Relaxed structures: amorphous Al77Hf23 oxynitride with 48% N

A learned potential made each cell by melting and quenching, and DFT then relaxed it at 0 K.

A cell of the glass, with its volume free (Al33Hf10N27O29), relaxed in r2SCAN+rVV10:
99
Lattice="10.5507 0 0 0 10.5507 0 0 0 10.5507" pbc="T T T"
Hf 0.696 1.775 0.035
O 5.422 0.117 0.113
O 2.806 0.961 0.12
N 8.83 8.364 0.338
O 3.475 8.715 0.314
O 9.318 2.342 0.69
N 4.436 5.575 0.731
O 5.248 2.543 0.895
Al 7.067 8.098 0.922
Hf 2.922 6.871 1.069
O 1.24 8.483 1.366
Hf 2.471 10.223 1.558
O 1.531 5.509 1.654
N 7.701 4.144 1.818
Hf 5.561 4.23 1.783
Al 10.048 8.484 1.811
Al 5.738 0.286 1.881
N 0.858 0.837 1.877
O 6.79 6.676 2.032
Al 8.426 2.458 2.31
O 7.276 1.073 2.442
N 6.429 9.153 2.366
N 9.705 6.821 2.62
Al 8.166 5.751 2.705
N 4.065 0.395 2.789
O 3.919 7.305 2.751
Al 0.699 6.039 3.133
Al 5.605 7.71 3.268
N 9.525 9.479 3.307
Al 7.779 10.097 3.387
N 4.864 3.553 3.566
Hf 0.283 0.969 3.725
Al 3.895 2.042 3.784
N 9.454 2.508 3.799
O 1.517 7.361 4.152
Al 9.295 7.694 4.249
N 2.095 2.356 4.311
O 0.531 4.781 4.351
O 5.786 6.252 4.36
Al 3.279 7.079 4.395
Al 3.734 10.037 4.43
N 8.449 5.786 4.629
Al 9.45 4.109 4.753
N 1.821 10.183 4.789
Al 4.888 4.778 4.875
N 4.418 8.441 4.912
Al 1.979 4.024 5.074
N 3.222 5.463 5.244
N 7.405 10.076 5.152
N 4.316 0.956 5.508
Al 1.14 8.603 5.46
Al 2.391 1.21 5.693
Al 6.988 6.037 5.678
N 9.877 8.288 5.916
Al 6.146 0.526 5.953
O 6.06 4.613 6.272
Al 8.738 9.755 6.338
O 9.352 3.651 6.464
O 6.957 1.953 6.63
Al 5.076 8.295 6.597
O 9.676 0.709 6.706
O 6.69 7.485 6.687
N 1.92 3.806 6.909
O 1.933 7.933 6.946
O 5.503 9.937 7.233
Al 8.671 2.185 7.274
O 0.423 5.727 7.322
Hf 2.59 5.822 7.316
Al 10.016 7.168 7.388
N 2.204 1.151 7.458
Al 3.983 0.481 7.575
Al 0.213 3.979 7.553
O 4.293 7.119 7.687
Al 0.485 0.915 7.893
Hf 6.001 3.342 7.924
O 8.291 9.433 8.112
O 4.09 4.54 8.206
Al 2.832 2.955 8.298
O 8.49 6.678 8.328
Al 7.279 7.968 8.311
O 10.265 2.468 8.428
N 4.537 2.005 8.517
O 3.592 9.685 8.649
O 7.778 2.722 8.757
N 0.026 7.974 8.918
Hf 1.968 8.445 9
Hf 4.946 6.002 9.415
N 0.392 0.021 9.48
O 6.519 4.728 9.468
Al 9.558 9.403 9.455
N 2.361 6.444 9.564
N 1.842 3.362 9.85
N 6.121 7.904 9.777
Al 4.839 9.236 9.828
Al 9.488 6.854 9.876
N 9.949 5.138 10.201
Al 4.417 1.576 10.285
Hf 8.381 3.902 10.332
Al 1.25 4.973 10.404

A cell of the glass, with its volume free (Al33Hf10N27O29), relaxed in r2SCAN+rVV10:
99
Lattice="10.3344 0 0 0 10.3344 0 0 0 10.3344" pbc="T T T"
N 4.934 5.079 0.137
Al 6.601 0.328 0.544
Al 9.488 1.458 0.487
Hf 6.607 6.446 0.587
O 0.782 0.801 0.703
Al 4.269 1.299 0.828
Hf 3.853 8.253 0.835
N 6.005 2.087 0.914
Hf 9.172 8.595 1.039
O 2.302 4.125 1.171
Al 1.125 5.433 1.209
N 8.367 0.14 1.288
O 9.389 3.058 1.326
N 5.086 9.911 1.344
N 2.391 6.738 1.56
Hf 3.999 5.318 2.058
N 5.368 6.984 2.117
N 3.214 1.403 2.346
O 8.041 7.296 2.252
O 0.313 8.864 2.464
O 10.302 5.459 2.57
Hf 1.506 0.408 2.681
Al 6.018 2.265 2.764
Al 1.697 7.811 2.824
O 2.874 9.13 2.761
Al 8.83 3.275 3.01
N 4.932 3.725 3.039
O 7.672 4.66 3.081
Al 4.388 10.158 3.071
Al 8.539 0.423 3.229
O 7.675 1.993 3.332
Al 8.708 6.05 3.333
Al 6.486 7.97 3.398
O 10.12 1.322 3.463
N 5.291 1.099 4.096
O 5.103 8.884 4.126
Hf 3.595 2.372 4.254
Al 0.723 5.317 4.265
O 1.478 6.978 4.285
N 7.775 9.407 4.259
N 4.111 5.961 4.448
Hf 5.889 4.887 4.466
O 9.694 3.614 4.553
N 1.912 3.861 4.612
N 2.059 0.969 4.85
N 6.707 6.856 4.845
Al 0.665 2.314 4.905
N 9.469 6.239 4.998
Al 6.411 0.069 5.189
Al 8.645 8.004 5.414
Al 3.17 4.843 5.596
Hf 4.537 7.571 5.615
O 10.271 8.922 5.683
Al 9.055 4.661 5.931
Al 1.273 7.643 5.94
N 4.543 3.557 5.98
O 2.819 8.669 6.018
N 7.261 4.485 6.174
Al 2.648 0.091 6.403
O 10.208 1.656 6.461
O 2.181 6.068 6.452
N 6.89 1.342 6.629
Al 6.927 6.241 6.614
O 5.609 9.369 6.629
Al 6.278 3.09 6.722
Al 0.014 10.248 6.867
O 3.91 1.164 7.106
N 8.038 7.582 7.17
N 10.098 4.383 7.384
N 5.281 6.631 7.422
Al 5.477 0.562 7.6
O 0.539 7.478 7.704
Al 10.181 2.674 7.933
Al 3.942 2.874 7.905
N 1.538 10.156 7.9
O 9.041 9.914 7.998
Al 7.89 0.937 8.202
Hf 1.234 5.515 8.183
O 5.688 3.075 8.427
Hf 6.445 8.329 8.369
N 3.002 4.419 8.465
Al 9.252 8.091 8.489
Al 4.181 5.964 8.88
Al 1.68 8.522 8.926
N 6.454 0.035 9.053
O 1.118 2.508 9.121
O 2.712 7.048 9.108
N 8.843 2.219 9.186
Al 1.923 0.798 9.511
N 3.482 1.871 9.651
O 5.202 7.584 9.813
Al 2.482 3.363 9.944
N 7.887 7.807 9.877
O 0.13 8.426 9.878
Al 6.008 3.578 10.136
Al 9.095 3.953 10.099
O 0.136 5.169 10.08
O 2.655 9.502 10.138
O 7.508 4.643 10.251

A cell of the glass, with its volume free (Al33Hf10N27O29), relaxed in r2SCAN+rVV10:
99
Lattice="10.4284 0 0 0 10.4284 0 0 0 10.4284" pbc="T T T"
Al 9.775 6.365 0.247
O 6.34 6.779 0.223
Al 4.851 9.065 0.49
N 9.044 0.409 0.58
O 4.065 0.199 0.772
O 10.352 3.073 0.877
O 6.28 3.974 0.865
Hf 1.917 7.667 0.955
Al 9.255 9.137 1.19
Hf 0.329 0.989 1.328
Al 6.861 5.605 1.429
O 4.465 5.623 1.501
N 8.638 5.869 1.605
N 0.714 9.264 1.607
N 0.941 5.976 1.721
O 3.714 2.602 1.765
Al 4.839 3.86 2.022
O 5.374 8.487 2.058
Al 3.978 1.003 2.347
Hf 9.999 4.407 2.279
Al 4.605 6.885 2.888
N 8.311 8.942 2.862
N 2.855 7.838 2.952
Al 6.467 9.464 3.029
O 5.673 0.706 3.064
Al 8.341 7.003 3.067
O 2.448 0.491 3.172
Al 1.68 9.252 3.201
N 10.18 1.119 3.347
O 8.244 3.782 3.407
Al 1.968 6.151 3.385
N 6.564 6.32 3.384
N 5.434 3.557 3.797
N 0.502 3.568 3.95
Al 1.471 1.873 4.138
N 3.662 5.686 4.095
Al 9.434 9.994 4.119
Al 6.882 4.593 4.324
O 9.343 6.179 4.298
Al 5.777 1.862 4.484
Hf 9.175 2.452 4.605
O 5.966 8.912 4.594
N 0.457 8.956 4.623
O 3.001 2.6 4.653
Al 3.963 4.054 4.826
N 1.272 6.245 5.137
Al 0.104 4.875 5.169
Al 6.592 7.246 5.211
O 7.166 2.494 5.422
Al 10.16 7.409 5.438
O 4.852 0.884 5.637
O 8.215 8.105 5.635
Hf 3.178 7.084 5.691
N 8.9 0.515 5.799
N 1.278 1.15 5.89
Al 1.454 9.752 5.917
O 6.932 5.452 5.954
Al 4.95 9.454 5.956
N 3.117 9.151 6.141
N 9.398 3.95 6.326
N 5.122 7.278 6.346
Hf 3.177 1.705 6.606
O 4.052 3.71 6.621
Al 7.948 9.572 6.62
Al 10.323 0.826 7.106
O 6.278 9.75 7.119
Hf 7.928 2.604 7.347
N 10.135 7.083 7.289
Al 5.852 6.008 7.441
Hf 8.79 5.558 7.642
O 2.59 6.849 7.575
O 0.794 9.7 7.652
O 2.184 2.676 8.051
O 7.264 6.9 8.156
O 8.695 9.715 8.249
N 3.834 0.233 8.437
N 9.656 1.926 8.41
Al 3.525 4.046 8.379
O 7.355 4.165 8.419
Hf 2.736 8.72 8.41
Al 1.11 6.224 8.457
Al 5.712 0.173 8.564
Al 10.029 8.484 8.619
N 4.959 5.161 8.812
N 6.83 1.616 8.864
O 2.092 4.843 9.116
N 10.01 5.171 9.268
Al 8.461 0.786 9.386
Hf 0.657 3.251 9.352
O 4.346 2.8 9.485
Al 6.007 3.524 9.508
N 1.112 7.813 9.502
Al 7.269 7.877 9.624
O 6.215 9.336 9.8
Al 3.407 1.347 9.904
N 3.719 7.87 10.146
Al 4.666 6.27 10.211
N 8.989 7.978 10.204
O 1.705 1.574 10.327

A cell of the glass, with its volume free (Al33Hf10N27O29), relaxed in r2SCAN+rVV10:
99
Lattice="10.3761 0 0 0 10.3761 0 0 0 10.3761" pbc="T T T"
Hf 6.564 3.575 0.001
Hf 2.919 3.57 0.132
O 4.267 7.476 0.057
Al 9.204 1.441 0.29
N 0.554 0.843 0.411
Hf 8.253 6.458 0.47
N 0.097 7.561 0.479
N 8.006 0.127 0.951
O 4.322 0.519 1.126
N 4.756 3.758 1.077
Hf 0.954 9.22 1.109
Al 3.969 9.04 1.194
N 9.86 5.017 1.303
O 2.447 5.364 1.282
Hf 5.024 5.834 1.307
Al 7.187 8.926 1.529
Al 0.833 6.22 1.558
O 6.87 2.468 1.85
N 6.979 5.072 1.808
N 2.266 2.587 1.984
Al 0.699 1.589 2.152
N 9.416 2.223 2.185
N 5.476 8.58 2.242
O 8.171 7.643 2.274
N 2.52 8.477 2.292
Al 3.74 1.562 2.395
Al 7.945 1.161 2.491
Hf 8.64 4.08 2.673
Al 5.833 3.563 2.868
O 0.587 10.311 3.094
Hf 2.303 4.301 3.233
Al 2.98 6.995 3.279
N 4.191 5.356 3.386
N 1.278 6.223 3.435
O 3.294 0.41 3.694
O 4.71 2.383 3.689
Al 2.15 9.482 3.799
Al 7.902 7.091 3.93
O 8.031 0.174 3.951
O 7.186 3.436 4.084
O 8.879 5.571 4.066
Al 5.283 8.604 4.106
O 0.937 3.503 4.411
O 6.272 7.137 4.561
Al 9.844 9.753 4.6
Al 10.267 6.522 4.66
N 3.74 7.721 4.758
Al 4.454 1.041 4.914
N 9.15 8.05 4.925
Al 4.842 6.033 5.038
N 5.548 10.027 5.339
N 1.318 9.176 5.383
Al 7.401 0.301 5.729
Al 7.291 3.608 5.794
O 5.892 4.757 5.922
O 9.337 0.343 6.002
Al 0.409 3.984 6
O 3.332 1.287 6.253
N 0.458 5.886 6.294
Hf 2.246 7.336 6.265
O 7.111 1.935 6.473
O 3.58 5.707 6.474
Al 2.269 10.199 6.556
N 9.036 3.726 6.716
Al 8.46 8.11 6.727
O 7.81 6.507 6.932
O 1.849 3.637 7.005
Al 5.381 9.146 7.122
O 3.355 8.968 7.242
N 7.288 9.43 7.207
Al 9.15 5.496 7.309
Al 9.963 0.026 7.595
Al 2.481 2.136 7.568
N 1.256 0.713 7.785
Hf 5.473 5.307 7.847
O 5.268 7.357 7.78
O 9.863 8.61 7.936
Al 8.124 2.572 7.951
Al 2.305 5.112 8.001
O 6.76 3.764 8.277
N 2.01 6.955 8.372
O 8.853 0.988 8.659
O 3.827 4.631 8.857
Al 0.257 7.295 9.004
Al 3.26 8.234 8.974
N 5.163 9.6 9.029
N 9.421 5.858 9.062
Hf 7.223 10.081 9.242
N 3.214 1.879 9.257
O 1.298 4.183 9.406
Al 1.844 0.625 9.535
Al 5.819 7.623 9.471
O 6.257 1.627 9.599
Al 4.665 0.856 9.763
O 8.757 3.085 9.852
N 6.253 5.756 9.866
Al 10.029 4.399 9.958
N 7.378 8.22 10.141
N 2.483 9.403 10.13

A cell of the glass, with its volume free (Al33Hf10N27O29), relaxed in r2SCAN+rVV10:
99
Lattice="10.4199 0 0 0 10.4199 0 0 0 10.4199" pbc="T T T"
N 8.052 3.867 0.028
Al 4.204 5.977 0.04
O 9.441 9.304 0.089
Al 7.764 10.014 0.191
N 6.87 1.191 0.445
N 3.896 2.353 0.359
Al 9.512 7.432 0.422
O 5.782 5.286 0.492
O 7.763 7.094 0.483
N 1.705 8.95 0.697
Al 5.078 1.148 0.929
O 4.255 9.867 0.949
Hf 2.207 3.188 0.953
N 1.258 1.234 1.126
O 3.384 7.083 1.169
O 10.045 3.445 1.628
O 1.738 5.284 1.677
Al 6.78 6.232 1.698
Al 1.582 7.274 1.728
Al 2.509 10.329 1.65
O 7.243 9.427 1.805
Al 8.213 3.725 1.902
O 9.056 0.623 2.029
N 10.121 7.347 2.138
O 5.644 7.48 2.076
Al 10.338 1.783 2.289
Al 5.522 9.317 2.317
Al 7.212 1.009 2.363
N 5.385 0.801 2.758
N 7.879 5.307 2.836
Hf 9.142 9.125 2.913
O 2.683 3.069 2.981
Al 4.127 7.287 3.006
N 7.656 2.596 3.206
O 2.825 10.356 3.35
O 2.326 7.596 3.441
Al 9.395 6.221 3.487
O 4.12 5.671 3.639
Hf 2.204 4.908 3.65
O 4.869 8.709 3.93
O 0.293 9.662 3.9
O 10.141 1.978 4.046
Hf 4.04 1.671 4.125
O 0.301 5.288 4.274
Al 1.913 9.176 4.343
N 7.646 10.21 4.331
O 8.783 7.637 4.409
Al 8.435 1.475 4.513
Hf 7.249 4.168 4.655
Al 5.891 9.666 5.039
N 5.179 3.352 5.088
O 6.248 5.805 5.324
N 2.342 1.522 5.428
Al 4.524 5.147 5.355
Al 0.533 1.532 5.519
N 2.661 4.811 5.7
N 4.859 0.56 5.824
O 8.723 4.847 5.752
O 7.76 2.398 5.909
Hf 8.505 8.917 5.929
Al 0.015 4.639 6.023
N 1.988 8.979 6.231
N 9.686 0.358 6.291
Al 2.428 3.147 6.445
N 6.508 8.639 6.531
N 0.552 2.972 6.738
O 4.387 6.494 6.698
Al 6.176 6.799 6.778
Hf 2.356 6.896 6.813
Hf 5.628 2.315 6.854
Hf 3.116 0.366 7
Al 8.486 1.39 7.229
N 0.579 5.793 7.308
Al 0.419 9.576 7.309
N 9.563 8.292 7.541
N 3.581 2.385 7.694
Al 6.06 9.814 7.945
N 6.886 0.992 7.952
Al 9.411 6.546 8.051
N 7.351 6.245 8.25
Al 0.463 2.195 8.427
O 4.307 9.767 8.408
N 1.157 0.372 8.574
N 5.958 3.457 8.65
O 9.125 2.04 8.753
N 2.402 7.108 8.802
Al 1.369 5.558 9.037
Al 4.201 3.219 9.204
Al 6.854 4.813 9.437
O 6.896 9.147 9.366
Al 7.344 2.278 9.467
Al 6.75 7.45 9.502
O 0.865 3.58 9.603
O 5.001 7.304 9.566
O 3.176 4.701 9.722
N 10.136 6.041 9.829
Hf 3.36 8.563 9.791
Al 0.627 10.231 10.31
Al 9.812 4.295 10.412
